Crystal record: CuHg2ScSe4 (Cm)

This crystal was derived from CuHg2InSe4 (Cm; itself a constructed crystal) by replacing In by Sc.

How was it computed?
Structure relaxed by r2SCAN in the program VASP. Also run on that structure: the hybrid HSE06 (VASP). Relaxed separately: PBEsol (GPAW).

Computing times, on virtual CPUs of a shared Intel Xeon server
Method | k-points | One run
r2SCAN (VASP) | 6×4×6 | not given
r2SCAN (GPAW) | 6×4×6 | 15 min on 8 CPUs
PBEsol (GPAW) | 6×4×6 | 3.5 min on 6 CPUs
HSE06 (VASP) | 4×2×4 | not given
One run is the wall time to compute the 8-atom cell from scratch, at fixed geometry with those k-points, plus any analysis of its bands, orbitals and charges, which differs between methods.

Spin-orbit coupling is left out of the properties listed below, though the crystal holds Hg.

Where are the atoms?
The crystal is monoclinic (Cm). Its primitive cell in POSCAR format:
CuHg2ScSe4
1.0
0 4.2768 0
-3.2684 0 6.4433
7.7049 -2.1384 0.1011
Cu Se Sc Hg
1 4 1 2
Direct
0.0002 0.0191 0.0004
0.9446 0.2926 0.8891
0.6847 0.6781 0.3694
0.4543 0.8342 0.9086
0.1739 0.1788 0.3478
0.5001 0.5279 0.0003
0.7473 0.0859 0.4946
0.2723 0.5771 0.5445

Sc has 4 Se at 2.56 to 2.63 Å; Cu has 4 Se at 2.40 to 2.48 Å; Hg has 4 Se at 2.59 to 2.79 Å.

What does the calculation predict?
Band gap (eV): r2SCAN gives 0.32, HSE06 gives 1.06, PBEsol gives 0.09
Formation energy (eV/atom): r2SCAN gives −0.673, PBEsol gives −0.564
Volume per atom (Å³): r2SCAN gives 26.72, PBEsol gives 26.08
Harmonic-mean electron mass (m_e): r2SCAN gives 0.100
Harmonic-mean hole mass (m_e): r2SCAN gives 0.90

In r2SCAN the gap is indirect; the valence edge is mainly Cu d and Se p; the conduction edge is mainly Hg s and Se s.

What is known of its stability?
At 0 K, the machine-learned potential PET-OMAD-S finds no imaginary vibration in a supercell of 16 atoms.